Relaxed crystal structures

Ti3W2O12 (Pbcn), relaxed in HSE06:
{"group": "Pbcn", "cell": {"a": 13.022, "b": 9.226, "c": 9.292}, "sites": [["Ti", "4c", 0, 0.0261, 0.25], ["Ti", "8d", 0.14, 0.3892, 0.6114], ["W", "8d", 0.1205, 0.2478, 0.9697], ["O", "8d", 0.0238, 0.3119, 0.5594], ["O", "8d", 0.0707, 0.1405, 0.1274], ["O", "8d", 0.0878, 0.0874, 0.8475], ["O", "8d", 0.1366, 0.4164, 0.0801], ["O", "8d", 0.1569, 0.3514, 0.8005], ["O", "8d", 0.2472, 0.3124, 0.5049]]}
